Relaxed structures from a DFT study of interstitial H near the interface of pseudomorphic Si0.5Ge0.5 on Si(001)

They can include metastable forms and reference structures, such as a clean host or a free molecule. Learned potentials proposed many of the starting structures, and made any amorphous part.

A periodic cell (Ge120HSi360, net moment 1 μB), relaxed in HSE06:
481
Lattice="12.174 12.174 0 -12.174 12.174 0 0 0 33.1968" pbc="T T T"
Si -0.584 1.818 0.675
Ge -1.83 5.47 0.666
Ge 1.834 6.668 0.715
Si -6.711 7.967 0.687
Si 5.465 7.967 0.686
Ge -3.059 9.162 0.702
Ge 9.115 9.163 0.701
Ge 0.628 10.309 0.699
Si -7.907 11.572 0.727
Si 4.268 11.572 0.726
Ge -4.267 12.77 0.691
Ge 7.907 12.77 0.69
Si -0.584 13.989 0.673
Si -9.13 15.194 0.732
Si 3.044 15.194 0.731
Si -5.503 16.44 0.67
Si 6.671 16.439 0.669
Ge -1.831 17.644 0.666
Ge 1.833 18.842 0.716
Ge 0.627 22.484 0.7
Ge -6.102 6.109 2.049
Ge 6.073 6.111 2.05
Ge -1.178 3.627 2.098
Si 2.413 4.813 2.111
Ge -2.387 7.316 2.128
Si 1.229 8.494 2.123
Si -7.281 9.764 2.095
Si 4.896 9.763 2.092
Si -3.696 10.961 2.126
Si 8.477 10.961 2.125
Ge -12.15 12.194 2.111
Ge 0.026 12.193 2.11
Si -8.522 13.38 2.111
Si 3.653 13.38 2.11
Ge -4.927 14.626 2.107
Ge 7.246 14.627 2.107
Ge -1.179 15.798 2.095
Si 2.412 16.986 2.109
Ge -2.389 19.491 2.128
Si 1.228 20.669 2.123
Si 0.626 4.255 3.519
Ge 4.229 5.472 3.497
Ge -4.276 6.727 3.523
Si -0.535 7.875 3.516
Ge -9.117 9.148 3.506
Ge 3.061 9.146 3.503
Si -5.493 10.361 3.508
Si 6.681 10.362 3.509
Ge -1.856 11.554 3.506
Ge 10.315 11.555 3.507
Si -10.31 12.787 3.513
Si 1.865 12.786 3.511
Si -6.732 13.961 3.516
Si 5.442 13.962 3.517
Ge -3.049 15.214 3.52
Ge 9.125 15.214 3.52
Si 0.625 16.425 3.514
Ge 4.229 17.645 3.496
Ge -4.277 18.903 3.525
Si -0.537 20.05 3.516
Ge 1.222 2.425 4.941
Si 0.026 6.061 4.885
Si 3.648 7.303 4.897
Si -4.889 8.56 4.889
Si 7.284 8.563 4.893
Ge -1.178 9.696 4.902
Si -9.708 11.003 4.901
Si 2.474 11.001 4.895
Si -6.094 12.168 4.895
Si 6.08 12.169 4.897
Ge 1.224 14.598 4.939
Ge -7.313 15.789 4.94
Ge 4.861 15.789 4.941
Si 0.021 18.231 4.876
Si 3.646 19.475 4.895
Ge -1.182 21.872 4.903
Ge -3.679 4.871 4.964
Ge -2.45 13.383 4.989
Ge 9.721 13.384 4.99
Ge -3.679 17.045 4.963
Ge -1.778 5.473 6.345
Ge 1.846 6.656 6.309
Ge -6.699 7.897 6.282
Ge 5.474 7.901 6.287
Ge -3.051 9.082 6.315
Ge 0.655 10.414 6.322
Si -7.908 11.593 6.271
Si 4.267 11.594 6.274
Si -4.327 12.786 6.323
Si 7.845 12.788 6.327
Ge -1.778 17.649 6.343
Ge 1.84 18.82 6.298
Ge -3.054 21.261 6.32
Ge 0.644 22.592 6.33
Si -0.6 1.812 6.372
Si 3.036 3.052 6.363
Si -0.597 13.985 6.372
Si 3.036 15.225 6.364
Si -5.49 16.388 6.352
Si 6.685 16.388 6.353
Si -1.181 3.621 7.723
Si 2.465 4.845 7.745
Ge 1.206 8.52 7.733
Ge -7.322 9.771 7.689
Ge 4.852 9.775 7.697
Ge -3.62 10.981 7.712
Ge 8.549 10.986 7.721
Ge -8.517 13.384 7.739
Ge 3.659 13.385 7.742
Si -4.912 14.583 7.71
Si 7.261 14.585 7.715
Si -1.18 15.797 7.719
Si 2.463 17.018 7.744
Ge -6.092 18.221 7.75
Ge 6.083 18.221 7.75
Ge 1.192 20.68 7.716
Si 0.005 0.038 7.781
Si -2.453 7.273 7.755
Si 0.022 12.205 7.769
Si -2.456 19.449 7.755
Si 4.245 5.439 9.149
Si -4.251 6.689 9.12
Ge -5.471 10.362 9.138
Si -1.772 11.528 9.112
Si 10.381 11.546 9.139
Si -6.688 14.032 9.138
Si 5.486 14.036 9.144
Ge -3.043 15.182 9.067
Ge 9.13 15.185 9.075
Si 4.246 17.608 9.147
Si -4.253 18.863 9.12
Ge 3.027 21.297 9.149
Ge 0.633 4.232 9.155
Ge -0.644 7.895 9.178
Ge 3.036 9.149 9.179
Ge 6.699 10.366 9.15
Si -10.356 12.788 9.153
Si 1.821 12.792 9.159
Ge 0.63 16.408 9.155
Ge -0.65 20.073 9.179
Ge -3.657 4.866 10.514
Si -1.254 9.747 10.545
Si -9.791 10.964 10.491
Si 2.404 10.998 10.534
Ge -2.407 13.334 10.509
Si -7.338 15.808 10.526
Si 4.834 15.809 10.533
Ge -3.656 17.038 10.51
Si 1.271 2.409 10.569
Si 0.042 6.07 10.562
Ge 3.662 7.258 10.583
Ge -4.858 8.494 10.56
Ge 7.312 8.493 10.565
Ge -6.062 12.229 10.564
Ge 6.111 12.236 10.576
Ge 9.74 13.353 10.55
Si 1.269 14.587 10.571
Si 0.036 18.246 10.559
Ge 3.66 19.427 10.574
Si -1.262 21.925 10.551
Ge -1.799 5.487 11.943
Ge 0.586 10.362 11.933
Ge -7.975 11.551 11.895
Ge -5.511 16.395 11.948
Ge -1.804 17.665 11.944
Ge 0.585 22.535 11.93
Ge -0.565 1.803 11.97
Si 1.825 6.631 11.971
Si -6.681 7.871 11.963
Si 5.491 7.879 11.973
Si -3.043 9.178 11.953
Si 9.123 9.184 11.957
Ge 4.215 11.605 11.951
Si -4.199 12.765 11.964
Si 7.939 12.791 12.01
Ge -0.571 13.975 11.964
Si -9.115 15.225 11.952
Si 3.054 15.222 11.958
Ge 6.669 16.387 11.951
Si 1.822 18.805 11.964
Ge 1.22 8.484 13.341
Ge -7.286 9.715 13.331
Ge 4.887 9.729 13.342
Si -3.604 10.973 13.35
Si -8.568 13.371 13.275
Si -4.76 14.579 13.3
Ge 1.217 20.654 13.335
Ge -1.213 3.651 13.411
Si 2.434 4.84 13.37
Ge 6.062 6.072 13.42
Ge -2.479 7.336 13.361
Si 8.563 10.981 13.358
Si -0.015 12.151 13.384
Si 3.648 13.435 13.354
Si 7.336 14.593 13.378
Ge -1.217 15.826 13.408
Si 2.435 17.02 13.363
Ge 6.059 18.241 13.41
Ge -2.482 19.516 13.363
Si -0.01 24.325 13.387
Ge -6.557 13.612 14.466
Ge 1.822 12.806 14.744
Si 0.636 4.278 14.766
Si 4.188 5.523 14.796
Si -4.257 6.636 14.786
Ge -0.633 7.95 14.805
Ge 3.053 9.11 14.8
Ge -5.419 10.325 14.758
Ge 6.736 10.383 14.772
Si -1.815 11.554 14.754
Si 10.361 11.556 14.758
Ge -10.341 12.789 14.752
Ge 5.482 14.007 14.778
Si -3.074 15.239 14.787
Si 9.103 15.228 14.781
Si 0.635 16.454 14.76
Si 4.212 17.624 14.795
Si -4.265 18.845 14.796
Ge -0.633 20.125 14.805
Ge 3.064 21.243 14.788
H -6.992 14.923 15.51
Ge 1.222 2.474 16.196
Si -3.654 4.85 16.17
Ge 0.01 6.075 16.201
Si 3.64 7.295 16.212
Ge -4.845 8.453 16.196
Ge 7.315 8.501 16.2
Si -1.232 9.789 16.192
Ge -9.731 10.942 16.2
Ge 2.434 10.977 16.21
Si -6.062 12.097 16.206
Si 6.084 12.181 16.2
Ge -2.446 13.39 16.157
Ge 9.728 13.387 16.164
Ge 1.217 14.652 16.196
Si 4.864 15.847 16.18
Si -3.664 17.046 16.169
Ge 0.008 18.247 16.196
Si 3.655 19.42 16.199
Si -1.231 21.963 16.192
Si -7.407 16.138 16.419
Si 6.691 16.446 17.54
Si -0.619 1.837 17.582
Si -1.855 5.46 17.565
Si 1.84 6.71 17.597
Si -6.719 7.89 17.569
Si 5.454 7.908 17.579
Si -3.019 9.142 17.575
Si 0.575 10.364 17.578
Si -7.892 11.576 17.577
Si 4.287 11.58 17.583
Si -4.283 12.787 17.567
Si 7.889 12.779 17.571
Si -0.623 14.013 17.58
Si 3.077 15.236 17.577
Si -5.451 16.507 17.61
Si -1.858 17.636 17.565
Si 1.846 18.873 17.588
Si -3.018 21.322 17.578
Si 0.58 22.532 17.576
Si 3.015 3.088 17.652
Si -0.005 0.013 18.934
Si -1.234 3.656 18.941
Si -2.428 7.305 18.922
Si 1.205 8.539 18.933
Si -7.305 9.735 18.923
Si 4.867 9.744 18.933
Si -3.662 10.963 18.926
Si 8.516 10.963 18.933
Si -0.012 12.19 18.935
Si -8.508 13.402 18.938
Si 3.661 13.404 18.933
Si -4.884 14.623 18.919
Si 7.294 14.62 18.914
Si -1.237 15.83 18.936
Si 2.444 17.047 18.942
Si 6.086 18.256 18.929
Si -2.428 19.482 18.924
Si 1.213 20.705 18.926
Si 2.409 4.902 18.988
Si 6.097 6.128 18.973
Si 0.578 4.279 20.319
Si 4.264 5.492 20.312
Si -4.26 6.703 20.281
Si -0.612 7.912 20.294
Si -9.135 9.144 20.284
Si 3.036 9.145 20.29
Si -5.482 10.346 20.286
Si 6.694 10.35 20.295
Si -1.839 11.578 20.29
Si 10.341 11.576 20.291
Si -10.347 12.794 20.287
Si 1.825 12.793 20.284
Si -6.693 14.015 20.298
Si 5.48 14.014 20.293
Si -3.06 15.225 20.291
Si 9.114 15.221 20.29
Si 0.603 16.439 20.284
Si 4.266 17.655 20.299
Si -4.247 18.906 20.312
Si -0.606 20.084 20.289
Si -3.658 4.878 21.646
Si -4.871 8.524 21.647
Si -1.227 9.746 21.643
Si -9.741 10.967 21.647
Si 2.43 10.969 21.648
Si -6.088 12.177 21.643
Si 6.086 12.182 21.646
Si 1.212 14.615 21.645
Si -3.656 17.057 21.65
Si 0.002 18.262 21.649
Si 3.651 19.489 21.644
Si -1.22 21.918 21.642
Si 1.211 2.443 21.65
Si -0.016 6.101 21.674
Si 3.648 7.321 21.657
Si 7.31 8.544 21.671
Si -2.447 13.4 21.651
Si 9.73 13.398 21.651
Si -7.305 15.837 21.662
Si 4.869 15.832 21.659
Si -0.615 1.832 23.007
Si 3.038 3.051 23.009
Si -1.841 5.487 23.019
Si 1.823 6.706 23.014
Si -6.698 7.92 23.005
Si 5.477 7.925 23.014
Si -3.048 9.135 23.008
Si 9.137 9.145 23.02
Si 0.601 10.356 23.003
Si -7.915 11.574 23.004
Si 4.258 11.575 23.005
Si -4.267 12.785 23.01
Si 7.909 12.787 23.011
Si -0.615 14.007 23.004
Si 3.038 15.223 23.006
Si -5.477 16.445 23.014
Si 6.695 16.443 23.012
Si -1.827 17.657 23.007
Si 1.827 18.876 23.005
Si 0.604 22.529 23.003
Si -0.006 0.006 24.365
Si -1.221 3.658 24.368
Si 2.432 4.877 24.368
Si -6.09 6.095 24.368
Si 6.084 6.096 24.37
Si -2.444 7.312 24.374
Si 1.21 8.532 24.367
Si -7.306 9.746 24.361
Si 4.867 9.75 24.366
Si -3.657 10.96 24.367
Si 8.523 10.967 24.375
Si -0.007 12.18 24.364
Si -8.525 13.398 24.363
Si 3.648 13.398 24.364
Si -4.871 14.614 24.367
Si 7.304 14.615 24.367
Si -1.219 15.832 24.366
Si 2.433 17.05 24.364
Si -2.434 19.483 24.367
Si 1.214 20.702 24.361
Si -3.044 3.046 25.728
Si 0.605 4.27 25.725
Si 4.259 5.482 25.726
Si -4.267 6.701 25.731
Si -0.614 7.921 25.728
Si -9.133 9.136 25.718
Si 3.039 9.139 25.721
Si -5.483 10.35 25.723
Si 6.693 10.352 25.726
Si -1.831 11.57 25.726
Si 10.347 11.574 25.732
Si -10.351 12.791 25.72
Si 1.821 12.79 25.72
Si -6.698 14.005 25.722
Si 5.476 14.005 25.721
Si -3.044 15.219 25.725
Si 0.607 16.443 25.724
Si 4.258 17.655 25.724
Si -4.26 18.873 25.726
Si -0.61 20.093 25.726
Si 1.217 2.444 27.081
Si -3.655 4.871 27.086
Si -0.004 6.095 27.086
Si 3.646 7.31 27.077
Si -4.876 8.526 27.085
Si 7.302 8.525 27.082
Si -1.223 9.745 27.087
Si -9.741 10.963 27.075
Si 2.432 10.965 27.077
Si -6.091 12.178 27.078
Si 6.084 12.179 27.08
Si -2.436 13.394 27.087
Si 9.739 13.397 27.091
Si 1.217 14.617 27.08
Si -7.304 15.829 27.082
Si 4.87 15.828 27.081
Si -3.653 17.044 27.084
Si -0.002 18.268 27.085
Si 3.646 19.482 27.076
Si -1.221 21.919 27.086
Si -0.604 1.832 28.443
Si 3.044 3.049 28.44
Si -1.829 5.48 28.444
Si 1.824 6.704 28.443
Si -6.704 7.91 28.436
Si 5.473 7.909 28.433
Si -3.051 9.135 28.444
Si 9.125 9.135 28.444
Si 0.61 10.357 28.436
Si -7.917 11.569 28.435
Si 4.257 11.57 28.436
Si -4.268 12.784 28.44
Si 7.907 12.785 28.441
Si -0.605 14.004 28.441
Si 3.044 15.223 28.439
Si -5.479 16.431 28.443
Si 6.694 16.432 28.444
Si -1.828 17.653 28.443
Si 1.825 18.877 28.442
Si 0.611 22.53 28.436
Si -1.214 3.654 29.803
Si 2.439 4.877 29.798
Si 6.078 6.083 29.796
Si -2.446 7.305 29.799
Si 1.217 8.535 29.797
Si -7.309 9.737 29.786
Si 4.867 9.737 29.784
Si -3.658 10.963 29.802
Si 8.517 10.963 29.802
Si -12.162 12.18 29.799
Si 0.011 12.18 29.799
Si -8.525 13.394 29.796
Si 3.649 13.394 29.796
Si -4.876 14.603 29.805
Si 7.298 14.604 29.806
Si -1.214 15.826 29.801
Si 2.439 17.05 29.798
Si 6.078 18.258 29.797
Si -2.445 19.478 29.798
Si 1.218 20.708 29.797
Si -0.614 7.92 31.143
Si -5.493 10.349 31.15
Si 6.682 10.349 31.149
Si -1.819 11.574 31.146
Si 10.355 11.575 31.146
Si -0.614 20.094 31.143
Si 0.621 4.256 31.155
Si 4.26 5.48 31.169
Si -4.277 6.696 31.157
Si -9.126 9.135 31.156
Si 3.049 9.135 31.154
Si -10.336 12.781 31.17
Si 1.837 12.78 31.169
Si -6.71 14.002 31.165
Si 5.464 14.002 31.165
Si -3.043 15.21 31.155
Si 9.131 15.211 31.155
Si 0.62 16.428 31.154
Si 4.259 17.654 31.169
Si -4.276 18.869 31.155
Si 1.238 2.435 32.53
Si -3.69 4.854 32.5
Si 0.006 6.092 32.482
Si 3.669 7.319 32.518
Si -4.898 8.524 32.509
Si 7.277 8.523 32.507
Si -1.219 9.747 32.493
Si -9.7 10.958 32.526
Si 2.475 10.958 32.525
Si -6.12 12.164 32.511
Si 6.054 12.164 32.51
Si -2.407 13.394 32.514
Si 9.768 13.395 32.516
Si 1.237 14.608 32.529
Si -7.33 15.821 32.535
Si 4.844 15.821 32.535
Si -3.69 17.028 32.499
Si 0.006 18.265 32.481
Si 3.668 19.493 32.518
Si -1.219 21.921 32.493
